Relaxed structures: Fm-3m Pt(111) on I4122 CdAs2(100)

6 cells of Pt(111) on 1 of CdAs2(100), with [1-21] along [001]; the film is strained by −2.5% and −4.2% in the plane and +4.6% along its normal. The learned potential PET-MAD placed the film on the substrate, for up to three pairs of terminations. DFT then relaxed up to 6 Å on each side of the interface, with the rest of the substrate held and the rest of the film rigid, and the same atoms of each slab alone.

The interface (As24Cd12Pt36), relaxed in r2SCAN+rVV10:
72
Lattice="4.7008 0 0 0 7.9968 0 0 0 50.4" pbc="T T F"
Cd 0.081 0.507 6.822
As 1.991 2.208 6.91
As 0.592 3.607 8.348
As 2.851 0.548 8.521
As 4.163 2.097 9.918
Cd 2.3 4.062 10.336
Cd 1.089 0.09 10.6
As 4.107 5.995 10.96
As 0.588 4.482 12.458
As 2.938 7.513 12.458
As 1.763 5.998 13.974
Cd 0 0 14.458
Cd 3.526 3.998 14.458
As 1.763 1.999 14.942
As 2.938 0.484 16.457
As 0.588 3.514 16.457
As 4.113 1.999 17.972
Cd 1.175 0 18.456
Cd 2.35 3.998 18.456
As 4.113 5.998 18.94
As 0.588 4.482 20.455
As 2.938 7.513 20.455
As 1.763 5.998 21.971
Cd 0 0 22.454
Cd 3.526 3.998 22.454
As 1.763 1.999 22.939
As 2.938 0.484 24.454
As 0.588 3.514 24.454
As 4.103 2.016 25.964
Cd 2.457 4.204 26.264
Cd 1.28 0.156 26.663
As 4.099 6.217 27.023
As 0.561 4.385 28.123
As 2.914 7.63 28.778
Cd 4.332 2.151 29.317
As 1.741 5.655 29.798
Pt 3.076 7.936 31.418
Pt 0.751 1.259 31.596
Pt 0.728 3.893 31.595
Pt 3.068 2.577 31.663
Pt 3.113 5.226 31.686
Pt 0.687 6.624 31.659
Pt 2.436 1.226 34.011
Pt 0.08 5.234 34.035
Pt 2.43 6.578 34.027
Pt 0.07 7.901 33.98
Pt 0.084 2.572 34.059
Pt 2.427 3.898 34.076
Pt 4.698 1.246 36.425
Pt 2.35 2.575 36.441
Pt 4.7 3.915 36.447
Pt 2.347 5.249 36.44
Pt 4.69 6.585 36.415
Pt 2.34 7.914 36.419
Pt 2.284 1.258 38.826
Pt 4.635 2.59 38.826
Pt 2.284 3.923 38.826
Pt 4.635 5.256 38.826
Pt 2.284 6.589 38.826
Pt 4.635 7.921 38.826
Pt 3.858 1.252 41.187
Pt 1.507 2.585 41.187
Pt 3.858 3.918 41.187
Pt 1.507 5.251 41.187
Pt 3.858 6.584 41.187
Pt 1.507 7.916 41.187
Pt 0.729 1.254 43.594
Pt 3.079 2.586 43.594
Pt 0.729 3.919 43.594
Pt 3.079 5.252 43.594
Pt 0.729 6.585 43.594
Pt 3.079 7.918 43.594

The strained slab of Fm-3m Pt(111) alone (Pt36), relaxed in r2SCAN+rVV10:
36
Lattice="4.7008 0 0 0 7.9968 0 0 0 25.6" pbc="T T F"
Pt 0.293 1.258 6.862
Pt 2.643 2.59 6.862
Pt 0.293 3.923 6.862
Pt 2.643 5.256 6.862
Pt 0.293 6.589 6.862
Pt 2.643 7.921 6.862
Pt 2.283 1.263 9.265
Pt 4.633 2.596 9.265
Pt 2.283 3.929 9.265
Pt 4.633 5.262 9.265
Pt 2.283 6.594 9.265
Pt 4.633 7.927 9.265
Pt 4.549 1.265 11.632
Pt 2.199 2.598 11.632
Pt 4.549 3.931 11.632
Pt 2.199 5.263 11.632
Pt 4.549 6.596 11.632
Pt 2.199 7.929 11.632
Pt 2.036 1.266 14.022
Pt 4.386 2.598 14.022
Pt 2.036 3.931 14.022
Pt 4.386 5.264 14.022
Pt 2.036 6.597 14.022
Pt 4.386 7.93 14.022
Pt 3.609 1.261 16.382
Pt 1.259 2.593 16.382
Pt 3.609 3.926 16.382
Pt 1.259 5.259 16.382
Pt 3.609 6.592 16.382
Pt 1.259 7.925 16.382
Pt 0.48 1.262 18.79
Pt 2.831 2.594 18.79
Pt 0.48 3.927 18.79
Pt 2.831 5.26 18.79
Pt 0.48 6.593 18.79
Pt 2.831 7.926 18.79
